Relaxed structures: amorphous Si54Ca25Ge14Zn7 oxide

A learned potential made each cell by melting and quenching, and DFT then relaxed it at 0 K.

A cell of the glass, with its volume free (Ca9Ge5O62Si20Zn3), relaxed in r2SCAN+rVV10:
99
Lattice="10.9163 0 0 0 10.9163 0 0 0 10.9163" pbc="T T T"
O 4.116 1.43 0.166
Ca 10.154 10.175 0.184
Si 0.747 7.128 0.395
Zn 6.718 5.073 0.504
O 5.563 6.662 0.51
Ca 1.938 1.355 0.905
O 6.005 3.36 0.99
O 10.272 6.646 1.015
Ca 6.865 10.258 1.021
O 2.625 10.073 1.063
O 10.474 1.207 1.222
O 8.518 8.678 1.246
O 8.943 3.347 1.255
O 1.101 4.1 1.49
O 1.809 7.554 1.499
Si 8.973 7.256 1.831
O 7.888 6.044 1.858
Si 9.327 1.928 2.046
Si 1.83 9.1 2.039
O 0.306 9.583 2.251
O 8.017 0.903 2.45
O 5.585 9.313 2.605
Ca 6.024 7.034 2.845
Si 1.569 3.958 3.037
O 1.816 2.35 3.147
O 3.708 0.661 3.17
O 2.911 4.775 3.356
O 9.381 7.249 3.428
O 2.691 8.989 3.421
Ge 4.215 9.896 3.407
O 9.551 2.379 3.581
Ca 8.725 4.603 3.603
O 0.385 4.486 4.013
Si 2.514 1.236 4.139
O 4.279 7.019 4.1
Zn 10.822 10.207 4.051
Ge 8.215 1.07 4.316
O 6.725 5.193 4.359
Si 3.428 5.784 4.55
O 1.542 0.124 4.71
O 9.373 0.016 5.042
O 6.753 0.072 4.983
Si 9.653 7.6 5.014
O 7.65 2.505 5.201
O 0.061 8.516 5.15
O 4.359 9.868 5.206
O 2.051 6.322 5.319
O 3.176 2.049 5.381
O 4.307 4.877 5.591
Ge 0.638 5.286 5.617
O 9.981 6.072 5.648
Si 5.91 5.097 5.72
Ca 2.216 8.777 5.698
O 8.395 8.118 5.806
Si 5.654 10.468 6.002
O 6.253 6.511 6.525
Si 7.635 2.91 6.767
O 6.408 3.992 6.846
Ge 3.42 1.307 6.918
O 0.957 4.309 6.963
O 6.17 9.232 6.979
O 5.034 0.659 7.053
Ca 8.854 9.869 7.059
O 8.92 3.777 7.212
O 3.975 7.716 7.2
Si 5.617 7.739 7.336
Zn 10.644 3.017 7.513
O 2.437 10.854 7.524
O 10.896 1.212 7.606
O 7.52 1.551 7.695
Ca 8.261 5.9 7.924
O 1.446 7.366 7.919
O 3.013 2.538 8.035
O 0.199 9.636 7.995
Si 0.946 0.177 8.301
O 3.418 5.183 8.418
O 9.659 7.514 8.377
Ge 3.025 6.849 8.457
Si 0.158 8.123 8.612
O 6.028 7.325 8.866
Si 3.485 3.692 9.038
Si 7.831 1.159 9.272
O 8.459 10.615 9.431
O 4.977 3.409 9.542
O 8.894 2.259 9.78
O 1.268 0.279 9.861
O 3.595 7.713 9.866
O 8.134 4.829 10.042
Ca 3.605 10.368 10.042
O 6.515 1.294 10.234
O 2.373 3.53 10.247
O 10.661 3.946 10.155
O 0.499 8.329 10.223
Si 5.241 7.726 10.29
O 1.403 5.924 10.442
O 5.48 9.277 10.544
Si 9.091 3.654 10.552
Si 5.375 2.395 10.807
Si 1.135 4.379 10.816

A cell of the glass, with its volume free (Ca10Ge5O62Si20Zn2), relaxed in r2SCAN+rVV10:
99
Lattice="11.1251 0 0 0 11.1251 0 0 0 11.1251" pbc="T T T"
Si 3.349 3.743 0.006
O 5.173 0.551 0.192
Ge 8.066 7.825 0.301
O 4.853 3.243 0.37
O 9.182 9.232 0.473
O 6.649 8.71 0.744
Zn 4.716 8.303 0.814
O 0.598 0.847 0.894
Si 5.359 1.862 1.068
O 4.574 6.43 1.236
O 8.67 6.48 1.183
O 6.996 1.879 1.273
Si 10.771 3.725 1.35
O 2.745 4.506 1.324
O 9.356 2.947 1.469
O 10.681 5.28 1.552
Si 9.635 9.438 2.028
O 0.09 9.698 1.969
O 2.607 10.78 1.979
Si 1.015 11.006 2.11
Si 7.968 2.762 2.221
Si 3.675 5.557 2.176
Si 9.86 6.489 2.413
O 0.622 3.109 2.515
O 4.671 1.909 2.565
O 7.245 4.159 2.563
O 8.801 10.732 2.587
O 4.693 9.053 2.675
O 0.213 7.119 2.899
O 9.162 8.157 2.89
O 2.818 6.486 3.238
O 4.404 4.547 3.307
Ge 3.411 9.97 3.341
O 0.724 0.427 3.606
O 8.216 1.926 3.605
Si 4.224 2.969 3.696
O 9.175 5.647 3.67
Si 1.533 7.379 3.711
Ca 6.672 8.627 3.657
Si 7.608 5.219 3.755
O 2.023 8.912 3.825
O 6.561 6.382 3.939
Si 8.25 0.34 3.954
Si 1.159 3.255 4.009
O 2.684 2.703 4.135
O 6.915 10.827 4.496
O 1.042 4.758 4.566
O 3.526 10.743 4.869
O 0.085 2.506 5.028
O 5.235 2.713 4.98
O 9.416 0.183 5.146
Ge 11.081 0.751 5.114
O 7.633 4.193 5.081
Ca 4.619 6.282 5.195
O 1.354 7.151 5.348
O 5.461 8.32 5.703
Si 6.36 3.549 5.88
Si 1.404 5.6 5.923
Ca 5.137 0.385 6.139
Ca 2.194 9.332 6.284
Ca 9.574 3.739 6.363
O 2.871 5.33 6.441
O 0.795 0.114 6.53
O 5.613 4.769 6.586
O 7.047 2.422 6.853
O 0.124 5.388 6.893
Si 6.163 8.684 7.108
O 7.621 7.887 7.281
O 1.922 2.635 7.438
O 6.442 10.234 7.355
Ca 8.423 0.301 7.509
O 10.132 1.872 7.469
Ge 0.677 1.559 7.779
Ca 3.762 3.778 7.83
O 3.559 9.934 7.919
O 9.002 5.131 8.022
O 10.106 7.564 7.997
O 4.761 1.631 8.179
Si 10.38 5.949 8.231
O 5.28 7.918 8.312
O 2.618 7.571 8.44
Ca 6.858 5.772 8.45
Si 8.722 8.268 8.474
Ge 6.322 2.314 8.652
Si 3.818 8.579 8.815
O 8.799 9.783 8.895
O 6.024 3.914 9.13
O 7.484 1.26 9.327
Zn 1.96 6.088 9.387
O 0.907 0.962 9.459
O 0.154 5.73 9.517
Ca 3.654 0.266 9.71
O 8.082 7.353 9.73
O 3.175 4.659 9.835
O 3.931 9.069 10.353
Si 1.025 1.843 10.831
O 2.611 2.259 10.903
Ca 7.366 10.849 10.89
O 0.213 3.217 11.025

A cell of the glass, with its volume free (Ca9Ge5O62Si20Zn3), relaxed in r2SCAN+rVV10:
99
Lattice="10.9156 0 0 0 10.9156 0 0 0 10.9156" pbc="T T T"
O 10.698 4.418 0.011
O 4.681 4.155 0.239
Si 2.76 7.146 0.213
O 1.566 8.249 0.202
O 3.145 1.96 0.272
O 8.431 8.254 0.473
Si 2.787 0.391 0.557
O 6.991 6.035 0.627
O 10.912 1.99 0.769
O 4.215 7.692 0.825
O 2.3 5.864 1.079
Si 4.057 3.037 1.182
Ca 6.837 3.881 1.276
Si 0.769 9.298 1.256
O 1.49 10.809 1.346
Si 8.021 6.981 1.395
O 4.098 10.756 1.387
Si 10.262 4.748 1.569
O 8.714 0.746 1.708
O 9.47 6.138 1.697
Si 9.838 1.924 1.981
O 5.286 2.38 1.978
O 9.267 3.471 2.074
O 10.257 9.429 2.206
O 2.96 3.589 2.265
Si 2.188 4.988 2.408
O 0.589 4.695 2.588
O 1.521 8.538 2.583
O 7.558 7.483 2.839
O 6.175 10.368 2.798
Si 9.499 10.677 2.825
Si 4.558 10.565 2.959
Ca 5.261 7.36 3.119
O 10.371 1.129 3.335
O 6.493 4.758 3.336
O 3.861 9.216 3.475
O 2.871 5.789 3.642
Ca 9.699 7.444 4.04
O 8.551 10.097 3.988
O 4.291 0.775 4.072
Ca 5.388 2.76 4.212
Ge 2.004 9.181 4.16
Si 7.013 10.652 4.175
O 7.138 1.235 4.7
Si 7.19 5.247 4.694
O 8.775 5.434 4.842
O 0.227 9.062 4.816
O 1.955 10.802 4.932
O 0.635 6.083 5.112
Si 2.226 6.343 5.074
O 6.33 6.627 5.18
O 2.632 7.903 5.176
O 6.307 9.582 5.192
O 3.312 2.704 5.329
Ge 3.114 0.998 5.592
O 6.671 4.104 5.775
Zn 10.32 4.839 6.011
Ca 9.083 1.397 6.053
O 3.045 5.754 6.312
O 9.446 8.138 6.397
Si 10.761 9.199 6.401
O 10.755 2.966 6.51
Ge 5.6 9.961 6.728
O 4.231 0.131 6.808
Zn 3.402 3.973 6.796
Ge 6.097 6.946 6.891
O 10.292 10.657 6.924
O 2.016 1.397 7.337
O 5.165 8.355 7.31
O 0.942 8.633 7.449
Ge 6.306 3.941 7.506
Si 1.011 2.7 7.609
O 7.865 2.697 7.595
O 4.895 2.95 7.605
O 6.97 10.726 7.553
O 5.42 5.551 7.698
O 10.117 5.872 7.689
Si 9.211 7.191 7.722
O 7.601 6.937 7.782
O 1.842 4.012 7.995
Ca 1.559 6.426 8.031
Ca 0.93 10.47 8.714
Ca 4.083 1.344 8.855
O 0.313 2.233 9.087
O 9.574 8.041 9.056
Si 7.674 2.699 9.198
Si 6.933 10.789 9.196
O 6.84 4.09 9.318
O 6.721 1.448 9.641
O 3.113 6.714 9.628
O 5.553 10.106 9.571
O 8.331 10.278 9.757
Ca 5.285 5.902 10.027
O 2.888 10.614 10.016
O 8.915 2.703 10.202
Si 9.257 9.045 10.272
Si 10.525 2.88 10.377
O 10.652 9.716 10.746
Zn 4.455 9.29 10.778

A cell of the glass, with its volume free (Ca9Ge6O63Si20Zn2), relaxed in r2SCAN+rVV10:
100
Lattice="11.2641 0 0 0 11.2641 0 0 0 11.2641" pbc="T T T"
O 0.581 2.81 0.046
O 9.512 4.025 0.011
Si 2.169 2.652 0.122
Si 6.657 5.059 0.196
O 0.523 6.87 0.315
Zn 6.742 8.293 0.33
Si 1.378 8.215 0.368
O 2.953 7.865 0.501
O 2.718 4.108 0.583
O 5.093 5.235 0.565
O 5.624 0.685 1.044
Ca 9.768 10.079 0.975
O 2.646 1.454 1.133
O 7.501 9.928 1.344
Si 8.98 4.224 1.545
O 7.373 4.266 1.455
Si 3.995 4.545 1.52
O 8.16 1.102 1.742
O 5.572 7.876 1.749
O 0.792 9.101 1.681
Ge 4.273 1.497 1.819
Si 6.932 0.046 1.873
O 9.569 5.703 1.881
Ge 3.942 7.49 1.893
O 10.709 0.584 2.1
Ca 0.911 5.262 2.078
O 4.637 3.177 2.16
O 3.438 5.808 2.383
O 9.662 3.096 2.474
Si 9.483 1.448 2.676
O 9.838 8.128 2.686
Si 0.174 8.387 3.015
O 1.882 3.579 3.14
O 3.856 0.469 3.194
O 3.189 8.474 3.161
Ca 1.344 0.382 3.364
O 6.437 0.04 3.468
Ge 9.275 6.596 3.536
O 0.824 7.023 3.524
O 7.517 6.664 3.702
O 0.126 9.639 4.111
O 9.184 1.257 4.218
Si 5.007 11.187 4.238
O 10.042 5.246 4.334
Si 3.837 8.409 4.642
O 4.815 7.113 4.743
Ge 1.709 3.214 4.808
O 4.752 9.733 4.808
O 0.524 1.896 4.865
Ge 6.518 6.931 5.103
Ca 9.89 3.225 5.193
Zn 0.27 6.194 5.331
O 9.867 7.5 5.286
O 5.101 0.977 5.475
O 7.643 3.276 5.525
Ge 10.364 9.132 5.506
O 3.264 2.856 5.618
O 2.506 0.285 5.673
Ca 7.607 1.006 5.701
O 2.642 8.403 5.7
O 0.9 4.416 5.804
O 8.938 10.094 5.768
O 6.947 8.344 5.981
Si 3.61 1.344 6.13
O 6.544 5.647 6.267
Si 7.052 4.186 6.667
O 0.341 9.427 6.744
Ca 0.394 0.634 6.765
Si 7.773 9.439 6.79
Si 1.633 8.364 6.964
O 1.055 6.872 7.074
O 6.881 10.679 7.24
O 9.436 1.237 7.256
O 5.915 3.413 7.644
O 3.843 1.265 7.78
O 1.428 2.431 7.823
Ca 1.453 4.731 7.912
O 8.124 4.225 7.998
O 8.633 8.769 8.007
O 2.446 8.911 8.232
Si 2.457 1.535 8.639
Si 9.009 1.161 8.793
O 1.649 0.113 8.859
Si 7.026 3.339 8.864
O 7.473 1.769 9.065
Ca 5.652 11.073 9.13
O 11.124 4.606 9.419
Si 8.457 9.384 9.519
Si 2.372 9.989 9.457
O 8.996 10.96 9.513
O 10.044 2.046 9.665
O 6.894 9.352 9.936
O 2.91 2.308 9.992
O 3.781 10.415 10.004
Si 10.664 3.373 10.307
O 6.6 3.952 10.256
O 1.252 9.342 10.468
Ca 9.783 6.412 10.613
O 9.388 8.614 10.569
O 7.419 6.409 11.069

A cell of the glass, with its volume free (Ca9Ge5O62Si20Zn3), relaxed in r2SCAN+rVV10:
99
Lattice="11.3395 0 0 0 11.3395 0 0 0 11.3395" pbc="T T T"
O 6.679 1.569 0.021
O 11.019 9.571 0.021
O 8.784 7.965 0.177
Zn 2.5 0.644 0.436
O 5.443 4.043 0.398
Si 0.282 2.797 0.469
Ca 9.457 5.498 0.647
O 6.131 8.681 0.655
Si 10.147 8.573 0.897
O 3.64 2.151 0.96
O 7.912 3.69 0.959
O 1.521 3.531 1.345
O 6.534 6.265 1.429
O 10.91 7.211 1.354
O 10.673 1.979 1.571
Si 5.582 4.987 1.733
O 2.297 7.501 1.993
Si 6.25 7.779 2.006
Ca 8.861 0.249 2.237
Si 2.678 2.634 2.162
O 4.128 5.499 2.175
O 9.633 9.305 2.28
O 1.86 1.213 2.548
Si 7.845 3.435 2.619
Si 3.52 6.916 2.811
O 4.865 7.857 2.828
O 6.345 4.157 2.931
O 9.164 4.359 2.96
O 7.459 8.09 3.018
Ge 0.197 1.534 3.097
O 7.875 1.955 3.091
O 3.164 3.38 3.475
Ca 0.575 7.307 3.465
Si 8.718 8.929 3.614
O 10.685 0.219 3.715
O 0.245 3.013 4.027
O 2.936 6.632 4.308
O 8.354 10.315 4.252
Ge 10.146 4.187 4.47
Zn 1.746 4.31 4.539
O 0.1 5.414 4.485
O 9.694 7.899 4.491
Ca 4.827 4.077 4.946
O 9.515 2.78 5.424
O 8.91 5.248 5.414
Ca 9.624 0.277 5.697
Ge 9.305 6.839 5.899
Zn 3.836 7.343 5.872
O 6.571 3.514 5.989
O 2.775 4.121 6.122
O 5.12 5.967 6.231
O 4.451 8.979 6.419
Ge 8.108 3.073 6.468
O 2.66 10.89 6.638
O 5.443 0.096 6.747
O 8.046 7.681 6.775
O 7.902 1.325 6.878
O 10.678 6.772 7.001
Si 4.196 10.393 7.058
O 11.299 0.068 7.212
O 0.872 8.906 7.232
O 7.84 10.23 7.212
Si 1.255 10.517 7.394
Si 6.893 0.208 7.466
Si 2.803 4.592 7.639
Si 5.394 5.681 7.782
O 2.62 6.278 7.753
O 8.921 3.795 7.894
Si 8.235 8.825 7.907
O 6.941 5.49 8.102
Si 11.151 7.956 8.062
O 4.372 4.414 8.242
O 9.812 8.912 8.34
O 1.804 3.921 8.69
O 4.216 10.431 8.713
O 4.898 6.884 8.792
Si 7.999 4.647 8.952
Ca 11.072 4.91 8.963
O 1.633 10.627 9.019
O 6.738 0.365 9.069
Si 3.315 6.868 9.164
O 7.282 8.62 9.214
O 0.273 7.173 9.362
O 2.828 8.379 9.485
Si 3.007 9.982 9.666
Ca 10.948 0.065 9.846
O 7.082 3.567 9.76
O 8.972 5.522 9.829
O 9.106 1.217 10.143
Si 7.653 0.662 10.373
O 2.904 6.037 10.466
Ca 3.11 3.834 10.612
O 1.004 1.641 10.906
Ge 7.465 8.942 10.903
O 10.919 4.006 11.057
O 3.009 10.301 11.22
Si 6.764 3.169 11.261
Ca 1.444 7.736 11.298
O 7.857 10.612 11.275

A cell of the glass, with its volume free (Ca9Ge5O62Si20Zn3), relaxed in r2SCAN+rVV10:
99
Lattice="11.0374 0 0 0 11.0374 0 0 0 11.0374" pbc="T T T"
O 1.062 3.312 0.026
Zn 7.501 1.53 0.127
O 2.424 5.871 0.195
O 10.967 7.699 0.202
Si 3.709 8.925 0.427
O 2.125 9.217 0.36
Si 3.925 6.016 0.783
O 5.726 1.269 0.965
O 2.607 1.322 1.068
O 9.431 4.305 1.09
O 4.479 10.146 1.083
O 4.092 7.59 1.221
Si 1.466 2.377 1.283
Ca 0.605 5.309 1.253
Ca 5.817 3.534 1.41
O 8.583 8.232 1.412
Ge 0.831 8.665 1.402
Ca 9.396 0.035 1.784
O 7.071 10.265 1.803
Si 5.601 10.975 1.915
O 0.077 1.764 1.955
O 4.49 5.167 2.005
O 8.148 2.112 2.072
O 0.082 9.858 2.315
O 1.309 7.311 2.44
O 1.903 3.547 2.463
Si 8.638 3.637 2.45
Si 7.628 8.889 2.634
O 7.362 4.497 2.875
O 6.455 7.949 3.045
O 5.313 0.181 3.462
Si 10.688 2.07 3.544
O 9.922 3.525 3.506
O 8.585 9.621 3.695
Ca 5.626 6.163 3.801
O 9.727 0.919 4.04
Si 2.178 3.159 4.035
Si 1.743 7.576 4.015
O 3.065 6.59 4.222
O 1.085 2.001 4.332
O 3.756 2.797 4.331
Ca 7.449 0.653 4.359
O 2.044 9.074 4.445
Ca 10.734 10.006 4.686
O 0.526 6.828 4.835
O 1.736 4.301 5.091
Ca 4.305 9.886 5.093
Ge 2.741 5.61 5.641
O 5.105 7.81 5.62
Si 4.513 3.188 5.739
O 6.157 3.197 5.733
O 4.274 4.811 5.945
O 6.543 10.861 6.149
O 6.845 5.952 6.254
O 10.793 8.7 6.542
Ge 0.244 7.059 6.624
O 0.17 0.555 6.66
Si 6.207 7.418 6.685
O 3.989 2.261 6.91
Ge 6.823 4.345 6.945
O 2.02 6.531 6.941
O 7.444 8.463 6.871
O 3.112 10.781 6.867
O 10.199 5.787 7.135
O 8.441 3.792 7.209
Si 7.178 10.023 7.338
O 10.984 3.304 7.524
Si 0.26 1.711 7.735
Ca 1.234 9.864 7.668
Si 3.356 1.031 7.785
Si 9.817 4.393 7.841
O 8.543 10.641 7.991
O 5.49 7.326 8.192
O 1.851 1.729 8.301
O 5.941 4.304 8.436
O 3.274 4.585 8.638
O 6.101 9.879 8.57
O 0.651 7.595 8.721
O 10.328 1.321 9.002
O 4.099 0.726 9.134
Ca 2.752 6.72 9.119
Si 5.578 8.546 9.28
Si 9.465 11.01 9.267
Si 4.687 4.436 9.461
O 9.604 4.602 9.46
O 10.638 9.839 9.513
Zn 2.219 3.312 9.596
O 9.016 7.801 9.564
Si 10.578 8.195 9.719
O 4.039 8.698 9.85
O 4.827 5.796 10.409
O 4.435 3.261 10.529
O 8.656 0.144 10.639
O 7.449 3.338 10.634
O 6.444 8.273 10.607
Si 8.561 4.477 10.717
Zn 4.043 1.322 10.876
O 7.719 5.844 10.95
Ge 7.972 7.55 10.965
